Relaxed crystal structures

SrMg2Ge (P42/mmc), relaxed in r2SCAN:
{"group": "P4_2/mmc", "cell": {"a": 4.738, "c": 10.478}, "sites": [["Sr", "2c", 0, 0.5, 0], ["Mg", "4i", 0, 0.5, 0.3533], ["Ge", "2e", 0, 0, 0.25]]}

SrMg2Ge (Cmcm), relaxed in r2SCAN:
{"group": "Cmcm", "cell": {"a": 4.46, "b": 20.581, "c": 4.457}, "sites": [["Sr", "4c", 0, 0.688, 0.25], ["Mg", "4c", 0, 0.0595, 0.25], ["Mg", "4c", 0, 0.4444, 0.25], ["Ge", "4c", 0, 0.8574, 0.25]]}

SrMg2Ge (Cmcm), relaxed in r2SCAN:
{"group": "Cmcm", "cell": {"a": 4.434, "b": 11.565, "c": 7.942}, "sites": [["Sr", "4c", 0, 0.4385, 0.25], ["Mg", "8f", 0, 0.1482, 0.0582], ["Ge", "4c", 0, 0.7233, 0.25]]}

SrMg2Ge (Pnma), relaxed in r2SCAN:
{"group": "Pnma", "cell": {"a": 8.48, "b": 8.038, "c": 6.115}, "sites": [["Sr", "4c", 0.0413, 0.25, 0.8907], ["Mg", "8d", 0.1772, 0.0596, 0.3905], ["Ge", "4c", 0.8927, 0.25, 0.3801]]}

SrMg2Ge (P63/mmc), relaxed in r2SCAN:
{"group": "P6_3/mmc", "cell": {"a": 4.602, "c": 11.49}, "sites": [["Sr", "2c", "1/3", "2/3", 0.25], ["Mg", "4f", "1/3", "2/3", 0.5763], ["Ge", "2a", 0, 0, 0]]}

SrMg2Ge (P4/nmm), relaxed in r2SCAN:
{"group": "P4/nmm", "origin": 2, "cell": {"a": 4.533, "c": 98.613}, "sites": [["Sr", "2c", 0.25, 0.25, 0.1655], ["Sr", "2c", 0.25, 0.25, 0.2426], ["Sr", "2c", 0.25, 0.25, 0.3197], ["Sr", "2c", 0.25, 0.25, 0.3967], ["Sr", "2c", 0.25, 0.25, 0.4737], ["Sr", "2c", 0.25, 0.25, 0.5508], ["Sr", "2c", 0.25, 0.25, 0.6278], ["Sr", "2c", 0.25, 0.25, 0.7049], ["Sr", "2c", 0.25, 0.25, 0.782], ["Sr", "2c", 0.25, 0.25, 0.8595], ["Mg", "2c", 0.25, 0.25, 0], ["Mg", "4f", 0.75, 0.25, 0.0226], ["Mg", "2c", 0.25, 0.25, 0.0453], ["Mg", "2c", 0.25, 0.25, 0.9549], ["Mg", "4f", 0.75, 0.25, 0.068], ["Mg", "2c", 0.25, 0.25, 0.0901], ["Mg", "2c", 0.25, 0.25, 0.9089], ["Mg", "4f", 0.75, 0.25, 0.1137], ["Mg", "4f", 0.75, 0.25, 0.1918], ["Mg", "4f", 0.75, 0.25, 0.2689], ["Mg", "4f", 0.75, 0.25, 0.3459], ["Mg", "4f", 0.75, 0.25, 0.423], ["Mg", "2b", 0.75, 0.25, 0.5], ["Ge", "2c", 0.25, 0.25, 0.1314], ["Ge", "2c", 0.25, 0.25, 0.2088], ["Ge", "2c", 0.25, 0.25, 0.2858], ["Ge", "2c", 0.25, 0.25, 0.3629], ["Ge", "2c", 0.25, 0.25, 0.4399], ["Ge", "2c", 0.25, 0.25, 0.5169], ["Ge", "2c", 0.25, 0.25, 0.5939], ["Ge", "2c", 0.25, 0.25, 0.671], ["Ge", "2c", 0.25, 0.25, 0.748], ["Ge", "2c", 0.25, 0.25, 0.8251]]}

SrMg2Ge (P4/nmm), relaxed in r2SCAN:
{"group": "P4/nmm", "origin": 2, "cell": {"a": 4.405, "c": 11.839}, "sites": [["Sr", "2c", 0.25, 0.25, 0.7668], ["Mg", "2a", 0.75, 0.25, 0], ["Mg", "2b", 0.75, 0.25, 0.5], ["Ge", "2c", 0.25, 0.25, 0.1425]]}

SrMg2Ge (P4/nmm), relaxed in r2SCAN:
{"group": "P4/nmm", "origin": 2, "cell": {"a": 4.53, "c": 59.278}, "sites": [["Sr", "2c", 0.25, 0.25, 0.0437], ["Sr", "2c", 0.25, 0.25, 0.172], ["Sr", "2c", 0.25, 0.25, 0.3003], ["Sr", "2c", 0.25, 0.25, 0.6583], ["Sr", "2c", 0.25, 0.25, 0.7872], ["Sr", "2c", 0.25, 0.25, 0.9155], ["Mg", "2a", 0.75, 0.25, 0], ["Mg", "2c", 0.25, 0.25, 0.4256], ["Mg", "2c", 0.25, 0.25, 0.4996], ["Mg", "2c", 0.25, 0.25, 0.576], ["Mg", "4f", 0.75, 0.25, 0.1282], ["Mg", "4f", 0.75, 0.25, 0.2565], ["Mg", "4f", 0.75, 0.25, 0.3863], ["Mg", "4f", 0.75, 0.25, 0.4624], ["Ge", "2c", 0.25, 0.25, 0.1], ["Ge", "2c", 0.25, 0.25, 0.2282], ["Ge", "2c", 0.25, 0.25, 0.3569], ["Ge", "2c", 0.25, 0.25, 0.7154], ["Ge", "2c", 0.25, 0.25, 0.8437], ["Ge", "2c", 0.25, 0.25, 0.9718]]}
